Relaxed structures from a DFT study of these cases:
- the reaction [C5H7O2]* + MoCl5 → Cl* + [C5H7O2]MoCl4* at a full inhibitor layer of acetylacetone (enol) (bound by Hacac + OH* → C5H7O2* + H2O; 3.6 per nm²), less one molecule per cell, on amorphous Al2O3 with 7.2 OH per nm²
- the reaction O-H* + MoCl5 → O-MoCl4* + HCl at a full inhibitor layer of acetylacetone (enol) (bound by Hacac + OH* → C5H7O2* + H2O; 3.6 per nm²), less one molecule per cell, on amorphous Al2O3 with 7.2 OH per nm²
- MoCl5 adsorbed on a full inhibitor layer of acetylacetone (enol) (bound by Hacac + OH* → C5H7O2* + H2O; 3.6 per nm²), less one molecule per cell, on amorphous Al2O3 with 7.2 OH per nm²
- the reaction O-H* + MoCl5 → O-MoCl4* + HCl at a full inhibitor layer of acetylacetone (enol) (bound by Hacac + OH* → C5H7O2* + H2O; 3.6 per nm²) on amorphous Al2O3 with 7.2 OH per nm²
- MoCl5 adsorbed on a full inhibitor layer of acetylacetone (enol) (bound by Hacac + OH* → C5H7O2* + H2O; 3.6 per nm²) on amorphous Al2O3 with 7.2 OH per nm²

They can include metastable forms and reference structures, such as a clean host or a free molecule. Learned potentials proposed many of the starting structures, and made any amorphous part.

A slab (Al36C15H32O64), relaxed in r2SCAN+rVV10 with the first 52 atoms held:
147
Lattice="10.3634 0 0 -0.0736 10.699 0 0 0 30" pbc="T T F"
H 0.559 4.656 6
H 9.607 0.713 6.199
H 5.632 10.403 6.731
O 0.467 5.129 6.829
O 9.748 10.666 6.761
H 9.216 6.821 7.071
O 5.081 10.394 7.52
H 5.85 3.325 7.611
H 1.074 0.032 7.696
O 8.667 6.339 7.703
O 9.895 2.857 7.856
O 7.309 9.059 7.923
O 7.394 1.112 8.008
O 5.21 2.731 8.013
O 2.407 3.369 8.13
Al 9.449 4.684 8.081
Al 1.776 5.05 8.104
O 2.843 6.349 8.106
Al 8.641 10.293 8.097
O 1.708 0.529 8.281
Al 1.059 2.227 8.485
Al 5.694 1.061 8.626
O 7.882 4.029 8.639
O 9.609 8.793 8.656
Al 8.473 2.212 8.85
Al 5.698 9.097 8.78
Al 8.071 7.672 8.858
O 3.776 9.044 9.201
Al 3.864 3.176 9.336
O 0.419 4.942 9.326
O 9.387 0.712 9.424
Al 3.141 7.388 9.432
O 4.031 1.361 9.509
O 6.329 7.542 9.528
Al 2.936 10.63 9.5
O 5.972 10.427 9.972
Al 6.879 4.149 10.114
O 0.801 2.328 10.245
O 5.134 4.168 10.174
Al 10.305 8.272 10.16
O 1.593 7.613 10.329
O 9.011 7.104 10.36
O 7.605 2.534 10.503
O 2.728 4.054 10.619
Al 0.226 0.58 10.739
O 4.096 6.629 10.674
Al 0.954 4.024 10.781
O 1.936 10.629 10.955
O 7.274 5.504 11.122
Al 5.875 6.843 11.183
O 9.971 9.604 11.252
Al 4.009 4.947 11.604
Al 5.893 10.106 11.632
Al 8.888 5.951 11.72
O 10.019 4.566 11.91
Al 8.025 1.827 12.08
Al 2.006 7.265 12.069
O 9.706 1.26 12.226
O 6.429 8.446 12.195
O 6.821 0.627 12.546
O 4.391 10.489 12.492
O 2.505 5.655 12.559
O 5.228 5.993 12.625
O 0.262 7.381 12.598
O 4.564 3.528 12.717
Al 2.549 10.401 12.679
Al 10.108 9.09 12.895
O 2.705 8.553 13.071
O 7.74 3.158 13.194
O 2.383 1.35 13.415
O 8.61 5.904 13.593
O 0.831 10.231 13.574
Al 6.063 3.304 13.737
Al 0.301 1.187 13.776
Al 3.547 2.566 13.814
Al 9.575 4.291 13.773
Al 7.135 8.451 13.877
Al 5.438 0.222 13.976
O 0.371 2.945 14.007
O 8.887 8.505 14.007
Al 2.31 5.33 14.289
Al 5.17 6.131 14.333
Al 10.008 6.965 14.373
O 5.118 1.882 14.475
H 1.208 3.236 14.466
O 0.587 5.463 14.484
O 6.77 9.995 14.673
O 2.75 3.753 14.795
O 6.05 4.666 14.849
O 3.516 6.58 14.886
O 6.544 7.125 14.851
Al 2.885 8.319 14.942
O 4.154 9.787 14.933
O 9.354 1.023 15.09
O 0.984 8.042 15.096
Al 7.579 5.561 15.337
O 8.739 4.121 15.446
H 0.623 8.735 15.664
Al 7.96 0.047 15.834
H 4.455 9.738 15.853
Al 9.079 2.544 16.144
O 9.131 6.623 16.081
O 7.4 1.738 16.194
O 0.555 2.492 16.574
H 6.707 1.944 16.823
H 1.017 5.165 16.823
O 2.927 8.518 16.751
H 2.832 1.215 16.869
O 9.112 9.85 16.889
H 3.104 2.929 16.965
H 1.347 6.881 17.006
O 6.847 5.671 17.083
H 2.714 9.393 17.081
C 9.643 6.229 17.227
O 6.505 10.214 17.174
C 0.747 6.06 17.395
C 2.668 2.087 17.512
C 1.199 2.32 17.653
O 8.787 2.729 18.027
H 0.693 8.663 18.045
C 9.053 9.433 18.106
C 7.44 5.749 18.191
C 8.827 5.927 18.301
C 6.626 9.631 18.289
H 0.986 5.889 18.444
H 4.731 8.685 18.389
H 3.163 1.943 18.471
C 0.011 9.148 18.744
C 7.876 9.283 18.826
C 0.577 2.349 18.909
C 9.57 2.573 19.023
C 5.359 9.322 19.024
H 0.462 10.111 19.01
H 4.798 10.247 19.181
H 9.296 5.761 19.261
H 5.664 6.134 19.279
C 6.59 5.574 19.412
H 6.318 4.519 19.501
H 10.276 8.548 19.646
H 1.17 2.212 19.802
H 7.925 8.852 19.816
H 5.538 8.838 19.983
H 7.097 5.89 20.323
H 8.11 1.908 20.415
C 8.92 2.639 20.372
H 8.47 3.626 20.504
H 9.622 2.453 21.183

A slab (Al36C15Cl5H32MoO64, net moment 1 μB), relaxed in r2SCAN+rVV10 with the first 52 atoms held:
153
Lattice="10.3634 0 0 -0.0736 10.699 0 0 0 30" pbc="T T F"
H 0.559 4.656 6
H 9.607 0.713 6.199
H 5.632 10.403 6.731
O 0.467 5.129 6.829
O 9.748 10.666 6.761
H 9.216 6.821 7.071
O 5.081 10.394 7.52
H 5.85 3.325 7.611
H 1.074 0.032 7.696
O 8.667 6.339 7.703
O 9.895 2.857 7.856
O 7.309 9.059 7.923
O 7.394 1.112 8.008
O 5.21 2.731 8.013
O 2.407 3.369 8.13
Al 9.449 4.684 8.081
Al 1.776 5.05 8.104
O 2.843 6.349 8.106
Al 8.641 10.293 8.097
O 1.708 0.529 8.281
Al 1.059 2.227 8.485
Al 5.694 1.061 8.626
O 7.882 4.029 8.639
O 9.609 8.793 8.656
Al 8.473 2.212 8.85
Al 5.698 9.097 8.78
Al 8.071 7.672 8.858
O 3.776 9.044 9.201
Al 3.864 3.176 9.336
O 0.419 4.942 9.326
O 9.387 0.712 9.424
Al 3.141 7.388 9.432
O 4.031 1.361 9.509
O 6.329 7.542 9.528
Al 2.936 10.63 9.5
O 5.972 10.427 9.972
Al 6.879 4.149 10.114
O 0.801 2.328 10.245
O 5.134 4.168 10.174
Al 10.305 8.272 10.16
O 1.593 7.613 10.329
O 9.011 7.104 10.36
O 7.605 2.534 10.503
O 2.728 4.054 10.619
Al 0.226 0.58 10.739
O 4.096 6.629 10.674
Al 0.954 4.024 10.781
O 1.936 10.629 10.955
O 7.274 5.504 11.122
Al 5.875 6.843 11.183
O 9.971 9.604 11.252
Al 4.009 4.947 11.604
Al 5.907 10.081 11.638
Al 8.875 5.946 11.725
O 10.031 4.582 11.905
Al 1.997 7.24 12.038
Al 8.05 1.854 12.083
O 9.718 1.256 12.222
O 6.456 8.446 12.204
O 6.871 0.609 12.536
O 2.511 5.651 12.562
O 5.226 6.01 12.637
O 0.307 7.44 12.648
O 4.45 10.47 12.617
O 4.571 3.553 12.729
Al 2.567 10.441 12.68
Al 10.108 9.132 12.896
O 2.739 8.562 12.952
O 7.716 3.179 13.168
O 2.42 1.373 13.38
O 8.64 5.945 13.565
O 0.862 10.242 13.59
Al 0.273 1.195 13.807
Al 3.567 2.575 13.832
Al 6.074 3.376 13.751
Al 9.614 4.341 13.791
Al 5.624 0.36 13.925
Al 7.148 8.475 13.912
O 0.386 2.962 13.983
O 8.906 8.554 14.022
Al 2.32 5.303 14.298
Al 5.196 6.151 14.354
Al 10.02 7.002 14.396
O 5.16 1.93 14.481
H 1.222 3.222 14.468
O 0.611 5.505 14.472
Al 2.853 8.246 14.703
O 6.715 10 14.746
O 2.752 3.739 14.807
O 6.067 4.701 14.888
O 3.509 6.586 14.872
O 6.56 7.145 14.857
O 9.275 1.034 15.019
O 1.106 8.079 15.221
O 3.853 9.57 15.244
O 8.758 4.139 15.417
Al 7.598 5.588 15.417
H 0.72 8.88 15.612
Al 7.973 0.042 15.914
O 9.143 6.656 16.029
H 4.22 9.558 16.136
Al 9.099 2.564 16.159
O 7.433 1.76 16.267
O 0.55 2.29 16.504
H 0.861 4.981 16.805
O 9.225 9.79 16.781
H 2.598 0.763 16.892
H 3.181 2.423 16.867
H 1.432 6.639 16.905
H 6.802 1.968 16.96
O 6.89 5.775 17.134
C 9.669 6.297 17.2
C 0.728 5.932 17.331
O 6.698 10.275 17.329
C 2.614 1.7 17.459
C 1.218 2.201 17.599
H 0.791 8.532 17.892
O 8.875 2.951 17.98
C 9.353 9.658 18.066
C 7.473 6.041 18.226
C 8.869 6.18 18.306
H 3.097 1.547 18.422
Cl 3.585 4.762 18.441
H 0.955 5.771 18.376
Cl 3.524 7.959 18.38
C 0.343 9.276 18.547
H 0.995 10.155 18.525
C 7.018 10.185 18.564
C 0.671 2.535 18.834
C 9.695 2.906 18.964
C 8.325 9.891 18.971
H 9.348 6.087 19.27
H 5.954 6.983 19.307
H 5.074 9.801 19.328
H 5.683 0.765 19.483
C 6.649 6.149 19.455
H 6.051 5.245 19.588
H 0.335 8.903 19.568
C 5.94 10.423 19.561
H 1.297 2.498 19.714
H 8.537 9.789 20.026
Mo 3.217 6.334 20.133
H 8.196 3.757 20.225
C 9.142 3.227 20.316
H 7.246 6.34 20.343
O 1.586 6.376 20.435
H 6.261 10.232 20.582
H 8.961 2.294 20.859
H 9.852 3.808 20.905
Cl 2.604 0.22 21.042
H 3.142 9.768 21.168
Cl 4.033 4.737 21.605
Cl 4.198 7.938 21.56

A slab (Al36C15Cl4H31MoO64, net moment 1 μB), relaxed in r2SCAN+rVV10 with the first 52 atoms held:
151
Lattice="10.3634 0 0 -0.0736 10.699 0 0 0 30" pbc="T T F"
H 0.559 4.656 6
H 9.607 0.713 6.199
H 5.632 10.403 6.731
O 0.467 5.129 6.829
O 9.748 10.666 6.761
H 9.216 6.821 7.071
O 5.081 10.394 7.52
H 5.85 3.325 7.611
H 1.074 0.032 7.696
O 8.667 6.339 7.703
O 9.895 2.857 7.856
O 7.309 9.059 7.923
O 7.394 1.112 8.008
O 5.21 2.731 8.013
O 2.407 3.369 8.13
Al 9.449 4.684 8.081
Al 1.776 5.05 8.104
O 2.843 6.349 8.106
Al 8.641 10.293 8.097
O 1.708 0.529 8.281
Al 1.059 2.227 8.485
Al 5.694 1.061 8.626
O 7.882 4.029 8.639
O 9.609 8.793 8.656
Al 8.473 2.212 8.85
Al 5.698 9.097 8.78
Al 8.071 7.672 8.858
O 3.776 9.044 9.201
Al 3.864 3.176 9.336
O 0.419 4.942 9.326
O 9.387 0.712 9.424
Al 3.141 7.388 9.432
O 4.031 1.361 9.509
O 6.329 7.542 9.528
Al 2.936 10.63 9.5
O 5.972 10.427 9.972
Al 6.879 4.149 10.114
O 0.801 2.328 10.245
O 5.134 4.168 10.174
Al 10.305 8.272 10.16
O 1.593 7.613 10.329
O 9.011 7.104 10.36
O 7.605 2.534 10.503
O 2.728 4.054 10.619
Al 0.226 0.58 10.739
O 4.096 6.629 10.674
Al 0.954 4.024 10.781
O 1.936 10.629 10.955
O 7.274 5.504 11.122
Al 5.875 6.843 11.183
O 9.971 9.604 11.252
Al 4.009 4.947 11.604
Al 5.907 10.088 11.641
Al 8.874 5.946 11.723
O 10.029 4.582 11.902
Al 1.999 7.241 12.038
Al 8.047 1.851 12.086
O 9.718 1.256 12.224
O 6.454 8.449 12.204
O 6.863 0.613 12.547
O 2.512 5.651 12.56
O 5.227 6.008 12.636
O 0.311 7.441 12.649
O 4.442 10.474 12.608
O 4.575 3.55 12.731
Al 2.566 10.44 12.676
Al 10.11 9.133 12.897
O 2.743 8.562 12.951
O 7.722 3.179 13.174
O 2.408 1.377 13.379
O 8.64 5.949 13.562
O 0.867 10.239 13.586
Al 0.293 1.2 13.797
Al 3.563 2.578 13.829
Al 6.075 3.363 13.76
Al 9.605 4.342 13.787
Al 5.597 0.337 13.945
Al 7.152 8.47 13.908
O 0.384 2.968 13.982
O 8.909 8.556 14.024
Al 2.32 5.309 14.296
Al 5.197 6.146 14.352
Al 10.023 7.002 14.395
O 5.144 1.92 14.485
H 1.217 3.233 14.469
O 0.61 5.506 14.467
Al 2.865 8.254 14.704
O 6.722 9.993 14.745
O 2.753 3.745 14.805
O 6.067 4.696 14.892
O 3.513 6.591 14.866
O 6.56 7.142 14.854
O 9.312 1.035 15.032
O 1.118 8.08 15.226
O 3.889 9.594 15.204
O 8.756 4.149 15.421
Al 7.594 5.592 15.423
H 0.726 8.865 15.642
Al 7.99 0.043 15.893
O 9.145 6.659 16.028
Al 9.09 2.569 16.149
H 4.234 9.578 16.107
O 7.417 1.766 16.19
O 0.549 2.358 16.526
H 0.856 4.989 16.742
O 9.237 9.787 16.772
H 2.641 0.865 16.911
H 6.769 1.972 16.868
H 3.153 2.546 16.933
H 1.437 6.633 16.941
O 6.883 5.797 17.14
C 9.669 6.289 17.197
C 0.724 5.907 17.322
O 6.726 10.311 17.329
C 2.607 1.787 17.5
C 1.189 2.228 17.629
O 8.82 2.886 17.973
H 0.727 8.435 18.04
C 9.383 9.706 18.059
C 7.469 6.071 18.228
Cl 3.57 8.06 18.192
H 1.083 10.135 18.243
C 8.869 6.184 18.304
H 0.941 5.687 18.358
H 3.085 1.635 18.466
Cl 3.596 4.863 18.472
C 0.383 9.346 18.53
C 7.053 10.248 18.562
C 0.598 2.465 18.87
C 9.61 2.794 18.98
C 8.364 9.961 18.968
H 9.351 6.093 19.268
H 5.974 7.069 19.292
H 5.099 9.925 19.329
H 5.767 0.875 19.476
C 6.65 6.221 19.456
H 6.03 5.337 19.612
H 0.435 9.204 19.606
C 5.984 10.521 19.559
H 1.199 2.385 19.764
H 8.585 9.894 20.023
Mo 3.196 6.551 20.059
C 8.987 3.023 20.317
H 8.42 3.955 20.303
H 7.254 6.422 20.338
O 1.556 6.641 20.301
H 8.266 2.223 20.513
H 6.299 10.32 20.58
H 9.721 3.048 21.119
Cl 4.148 8.209 21.383
Cl 3.922 5.014 21.646

A slab (Al36C15H32O64), relaxed in r2SCAN+rVV10 with the first 52 atoms held:
147
Lattice="10.3634 0 0 -0.0736 10.699 0 0 0 30" pbc="T T F"
H 0.559 4.656 6
H 9.607 0.713 6.199
H 5.632 10.403 6.731
O 0.467 5.129 6.829
O 9.748 10.666 6.761
H 9.216 6.821 7.071
O 5.081 10.394 7.52
H 5.85 3.325 7.611
H 1.074 0.032 7.696
O 8.667 6.339 7.703
O 9.895 2.857 7.856
O 7.309 9.059 7.923
O 7.394 1.112 8.008
O 5.21 2.731 8.013
O 2.407 3.369 8.13
Al 9.449 4.684 8.081
Al 1.776 5.05 8.104
O 2.843 6.349 8.106
Al 8.641 10.293 8.097
O 1.708 0.529 8.281
Al 1.059 2.227 8.485
Al 5.694 1.061 8.626
O 7.882 4.029 8.639
O 9.609 8.793 8.656
Al 8.473 2.212 8.85
Al 5.698 9.097 8.78
Al 8.071 7.672 8.858
O 3.776 9.044 9.201
Al 3.864 3.176 9.336
O 0.419 4.942 9.326
O 9.387 0.712 9.424
Al 3.141 7.388 9.432
O 4.031 1.361 9.509
O 6.329 7.542 9.528
Al 2.936 10.63 9.5
O 5.972 10.427 9.972
Al 6.879 4.149 10.114
O 0.801 2.328 10.245
O 5.134 4.168 10.174
Al 10.305 8.272 10.16
O 1.593 7.613 10.329
O 9.011 7.104 10.36
O 7.605 2.534 10.503
O 2.728 4.054 10.619
Al 0.226 0.58 10.739
O 4.096 6.629 10.674
Al 0.954 4.024 10.781
O 1.936 10.629 10.955
O 7.274 5.504 11.122
Al 5.875 6.843 11.183
O 9.971 9.604 11.252
Al 4.009 4.947 11.604
Al 6.006 10.067 11.66
Al 8.978 6.003 11.753
Al 8.105 1.752 12.013
O 10.014 4.431 11.998
Al 1.852 7.228 12.057
O 7.61 0.054 12.218
O 9.847 1.284 12.249
O 6.277 8.359 12.188
O 2.46 5.617 12.531
O 0.14 7.071 12.457
O 5.222 5.903 12.602
O 4.513 10.551 12.595
Al 2.405 10.28 12.66
O 4.422 3.504 12.777
Al 9.255 10.007 12.881
O 2.704 8.482 13.033
O 7.491 2.811 13.226
O 2.261 1.283 13.455
O 0.724 10.136 13.499
O 8.549 5.881 13.594
Al 3.462 2.461 13.779
Al 5.934 3.245 13.752
Al 7.009 8.413 13.823
O 8.743 8.507 13.763
Al 0.354 1.154 13.888
Al 9.639 4.38 13.857
Al 2.212 5.317 14.222
Al 9.956 7.132 14.193
Al 5.081 0.073 14.284
Al 5.121 6.06 14.289
H 0.788 9.068 14.416
O 9.131 0.379 14.503
O 4.981 1.824 14.538
O 0.09 2.842 14.478
O 0.544 5.526 14.579
O 6.549 9.972 14.603
H 1.585 3.274 14.836
O 2.526 3.64 14.772
O 5.992 4.615 14.838
O 3.461 6.425 14.848
O 6.42 7.116 14.823
Al 2.775 8.163 14.923
O 0.948 8.174 14.953
O 3.726 9.823 15.087
Al 7.525 5.617 15.283
O 8.655 4.237 15.442
Al 7.85 0.126 15.683
O 8.979 6.805 15.979
H 3.916 9.603 16.028
Al 9.513 2.85 16.076
O 0.389 1.468 16.445
O 8.068 1.812 16.422
H 7.267 2.334 16.535
O 3.149 8.195 16.729
O 6.134 0.235 16.774
H 2.365 10.604 16.878
O 6.714 5.686 17.017
H 0.964 5.949 16.98
H 3.554 7.375 17.016
H 0.855 9.748 16.956
O 8.545 9.855 17.049
H 0.945 7.681 17.073
C 9.397 6.692 17.203
C 0.484 6.791 17.488
C 1.48 10.461 17.496
C 0.84 1.051 17.561
O 9.946 3.594 17.716
C 6.026 0.036 18.02
H 4.181 1.102 18.147
C 7.217 6.02 18.125
C 8.537 6.446 18.267
C 8.23 9.854 18.294
H 1.775 10.064 18.463
H 4.011 10.068 18.476
C 4.685 0.269 18.639
H 0.679 6.723 18.557
C 0.703 1.789 18.741
C 0.108 3.048 18.746
H 10.031 8.801 18.797
C 7.005 10.262 18.811
H 5.482 6.585 19.197
C 6.323 5.898 19.324
H 8.95 6.508 19.262
C 9.282 9.424 19.271
H 5.908 4.889 19.37
H 4.756 0.448 19.711
H 1.13 1.401 19.655
H 9.774 10.325 19.651
H 0.634 4.781 19.849
H 6.848 10.168 19.876
C 0.069 3.86 20.003
H 8.838 8.904 20.119
H 9.401 4.151 20.208
H 6.836 6.134 20.254
H 0.48 3.321 20.854

A slab (Al36C15Cl5H32MoO64, net moment 1 μB), relaxed in r2SCAN+rVV10 with the first 52 atoms held:
153
Lattice="10.3634 0 0 -0.0736 10.699 0 0 0 30" pbc="T T F"
H 0.559 4.656 6
H 9.607 0.713 6.199
H 5.632 10.403 6.731
O 0.467 5.129 6.829
O 9.748 10.666 6.761
H 9.216 6.821 7.071
O 5.081 10.394 7.52
H 5.85 3.325 7.611
H 1.074 0.032 7.696
O 8.667 6.339 7.703
O 9.895 2.857 7.856
O 7.309 9.059 7.923
O 7.394 1.112 8.008
O 5.21 2.731 8.013
O 2.407 3.369 8.13
Al 9.449 4.684 8.081
Al 1.776 5.05 8.104
O 2.843 6.349 8.106
Al 8.641 10.293 8.097
O 1.708 0.529 8.281
Al 1.059 2.227 8.485
Al 5.694 1.061 8.626
O 7.882 4.029 8.639
O 9.609 8.793 8.656
Al 8.473 2.212 8.85
Al 5.698 9.097 8.78
Al 8.071 7.672 8.858
O 3.776 9.044 9.201
Al 3.864 3.176 9.336
O 0.419 4.942 9.326
O 9.387 0.712 9.424
Al 3.141 7.388 9.432
O 4.031 1.361 9.509
O 6.329 7.542 9.528
Al 2.936 10.63 9.5
O 5.972 10.427 9.972
Al 6.879 4.149 10.114
O 0.801 2.328 10.245
O 5.134 4.168 10.174
Al 10.305 8.272 10.16
O 1.593 7.613 10.329
O 9.011 7.104 10.36
O 7.605 2.534 10.503
O 2.728 4.054 10.619
Al 0.226 0.58 10.739
O 4.096 6.629 10.674
Al 0.954 4.024 10.781
O 1.936 10.629 10.955
O 7.274 5.504 11.122
Al 5.875 6.843 11.183
O 9.971 9.604 11.252
Al 4.009 4.947 11.604
Al 6.01 10.088 11.66
Al 8.992 5.982 11.77
Al 8.109 1.795 12.028
O 10.014 4.427 12.017
Al 1.841 7.233 12.075
O 9.84 1.3 12.217
O 6.285 8.381 12.17
O 7.599 0.096 12.267
O 2.457 5.633 12.543
O 0.111 7.081 12.468
O 5.212 5.929 12.608
Al 2.458 10.288 12.646
O 4.511 10.545 12.583
O 4.509 3.493 12.722
Al 9.286 10.015 12.872
O 2.709 8.491 13.029
O 7.572 2.883 13.264
O 2.311 1.309 13.402
O 0.752 10.163 13.441
O 8.539 5.846 13.646
Al 0.434 1.196 13.766
Al 3.461 2.556 13.77
Al 5.97 3.26 13.775
Al 6.974 8.443 13.814
O 8.715 8.557 13.784
Al 9.621 4.338 13.969
Al 9.938 7.122 14.214
Al 5.023 0.117 14.278
Al 2.204 5.305 14.25
Al 5.079 6.077 14.303
O 0.248 2.844 14.421
H 0.78 9.063 14.373
O 9.246 0.443 14.497
O 4.983 1.855 14.529
O 0.519 5.534 14.61
O 6.482 10 14.641
H 1.175 3.197 14.677
O 2.61 3.706 14.738
O 6.385 7.15 14.793
O 5.995 4.649 14.854
O 3.435 6.478 14.866
O 0.92 8.192 14.916
Al 2.755 8.197 14.946
O 3.62 9.906 15.052
Al 7.493 5.689 15.305
Al 7.9 0.109 15.487
O 8.619 4.255 15.606
H 1.485 0.214 15.9
O 8.935 6.882 15.946
H 3.749 9.924 16.021
O 7.478 1.714 16.181
H 6.657 1.563 16.699
O 3.037 8.314 16.736
H 10.234 10.64 16.742
C 0.933 0.369 16.834
Al 8.574 3.008 16.782
H 4.523 3.476 16.833
H 3.01 1.778 16.89
O 6.642 5.895 17.008
H 0.945 6.397 17.037
O 8.165 9.966 17.012
O 5.389 0.291 17.056
H 0.73 8.117 17.111
C 0.932 1.817 17.195
C 9.298 6.95 17.196
H 3.102 7.479 17.201
C 2.214 2.378 17.322
O 10.203 2.464 17.335
H 4.082 5.08 17.439
C 0.355 7.182 17.52
H 1.443 10.512 17.576
C 4.052 4.01 17.655
C 2.648 3.566 17.863
C 7.07 6.415 18.074
C 8.401 6.813 18.238
C 5.418 10.541 18.224
C 7.897 10.046 18.282
H 3.56 9.598 18.503
H 4.635 3.843 18.568
O 1.899 4.328 18.61
H 0.512 7.148 18.594
Cl 7.592 3.308 18.685
H 5.288 7.227 18.832
H 9.84 9.284 18.787
C 6.653 10.216 18.852
H 3.656 0.589 19.012
C 4.158 10.359 19.021
C 6.097 6.587 19.192
H 8.751 7.036 19.234
C 9.086 9.955 19.19
H 9.604 0.256 19.256
H 5.665 5.623 19.462
H 6.618 10.105 19.928
H 4.34 10.05 20.049
Cl 2.797 6.731 20.096
H 6.55 7.045 20.07
H 8.809 9.652 20.198
Cl 9.935 4.603 20.481
Mo 1.766 4.778 20.53
Cl 2.947 2.894 20.894
Cl 1.832 5.265 22.773

A slab (Al36C15Cl5H32MoO64, net moment 1 μB), relaxed in r2SCAN+rVV10 with the first 52 atoms held:
153
Lattice="10.3634 0 0 -0.0736 10.699 0 0 0 30" pbc="T T F"
H 0.559 4.656 6
H 9.607 0.713 6.199
H 5.632 10.403 6.731
O 0.467 5.129 6.829
O 9.748 10.666 6.761
H 9.216 6.821 7.071
O 5.081 10.394 7.52
H 5.85 3.325 7.611
H 1.074 0.032 7.696
O 8.667 6.339 7.703
O 9.895 2.857 7.856
O 7.309 9.059 7.923
O 7.394 1.112 8.008
O 5.21 2.731 8.013
O 2.407 3.369 8.13
Al 9.449 4.684 8.081
Al 1.776 5.05 8.104
O 2.843 6.349 8.106
Al 8.641 10.293 8.097
O 1.708 0.529 8.281
Al 1.059 2.227 8.485
Al 5.694 1.061 8.626
O 7.882 4.029 8.639
O 9.609 8.793 8.656
Al 8.473 2.212 8.85
Al 5.698 9.097 8.78
Al 8.071 7.672 8.858
O 3.776 9.044 9.201
Al 3.864 3.176 9.336
O 0.419 4.942 9.326
O 9.387 0.712 9.424
Al 3.141 7.388 9.432
O 4.031 1.361 9.509
O 6.329 7.542 9.528
Al 2.936 10.63 9.5
O 5.972 10.427 9.972
Al 6.879 4.149 10.114
O 0.801 2.328 10.245
O 5.134 4.168 10.174
Al 10.305 8.272 10.16
O 1.593 7.613 10.329
O 9.011 7.104 10.36
O 7.605 2.534 10.503
O 2.728 4.054 10.619
Al 0.226 0.58 10.739
O 4.096 6.629 10.674
Al 0.954 4.024 10.781
O 1.936 10.629 10.955
O 7.274 5.504 11.122
Al 5.875 6.843 11.183
O 9.971 9.604 11.252
Al 4.009 4.947 11.604
Al 6.015 10.081 11.658
Al 8.986 5.984 11.764
Al 8.108 1.792 12.026
O 10.011 4.427 12.016
Al 1.838 7.22 12.071
O 9.839 1.294 12.221
O 6.292 8.379 12.183
O 7.598 0.093 12.277
O 0.11 7.076 12.47
O 2.454 5.621 12.551
O 5.213 5.927 12.606
Al 2.455 10.278 12.643
O 4.515 10.533 12.581
O 4.504 3.492 12.72
Al 9.289 10.013 12.869
O 2.7 8.48 13.027
O 7.575 2.874 13.268
O 2.317 1.3 13.403
O 0.75 10.161 13.448
O 8.539 5.844 13.646
Al 0.439 1.194 13.765
Al 3.468 2.547 13.767
Al 5.969 3.255 13.767
Al 6.978 8.449 13.831
O 8.719 8.561 13.791
Al 9.631 4.342 13.948
Al 9.941 7.124 14.212
Al 5.034 0.11 14.272
Al 2.211 5.294 14.261
Al 5.084 6.073 14.294
O 0.26 2.853 14.394
H 0.779 9.07 14.379
O 9.258 0.463 14.521
O 4.986 1.846 14.514
H 1.19 3.202 14.649
O 0.524 5.532 14.616
O 6.497 10.011 14.668
O 2.615 3.688 14.754
O 6.001 4.645 14.838
O 6.38 7.152 14.81
O 3.441 6.47 14.869
O 0.917 8.198 14.927
Al 2.747 8.185 14.934
O 3.652 9.873 15.045
Al 7.489 5.684 15.293
Al 7.911 0.142 15.51
O 8.622 4.25 15.599
O 8.917 6.879 15.936
H 2.154 0.71 15.979
H 3.767 9.829 16.017
O 7.381 1.726 16.229
H 0.487 10.685 16.393
C 1.379 0.611 16.748
H 6.534 1.465 16.698
Al 8.51 2.991 16.735
O 3.023 8.278 16.742
O 6.648 5.78 17.012
H 0.908 6.524 16.998
O 8.193 10.011 17.032
O 5.368 0.403 17.105
H 2.864 2.792 17.096
H 3.503 7.514 17.063
C 0.902 1.951 17.156
O 10.028 2.171 17.16
C 9.245 7 17.191
H 0.651 8.216 17.167
C 1.87 2.943 17.498
C 0.297 7.255 17.532
H 1.877 0.123 17.591
H 3.63 4.835 17.898
C 7.036 6.362 18.066
C 8.324 6.88 18.214
C 1.713 4.008 18.334
C 7.89 10.033 18.292
C 5.411 10.599 18.257
H 3.537 9.681 18.548
C 2.824 4.953 18.622
H 2.458 5.981 18.606
H 0.453 7.171 18.606
H 9.848 9.302 18.763
Cl 7.997 3.338 18.865
H 5.192 7.004 18.873
C 6.636 10.212 18.854
H 3.672 0.667 19.085
O 0.621 4.206 19.061
C 4.156 10.426 19.063
C 6.065 6.429 19.2
H 8.651 7.147 19.205
C 9.048 9.878 19.218
H 9.514 0.181 19.414
H 5.729 5.421 19.449
H 3.205 4.761 19.63
H 6.596 10.04 19.922
H 6.491 6.899 20.083
H 4.344 10.095 20.082
Cl 0.988 1.599 20.21
H 8.765 9.452 20.18
Mo 10.12 3.578 20.632
Cl 9.029 5.533 21.183
Cl 8.724 2.327 21.903
Cl 1.367 4.119 22.123
